Relaxed crystal structures

MnCoB2 (P21/m), relaxed in PBE:
{"group": "P2_1/m", "cell": {"a": 5.319, "b": 3.019, "c": 4.006, "beta": 90.63}, "sites": [["Mn", "2e", 0.1754, 0.25, 0.1214], ["Co", "2e", 0.6799, 0.25, 0.379], ["B", "2e", 0.0366, 0.25, 0.6142], ["B", "2e", 0.5322, 0.25, 0.8819]]}
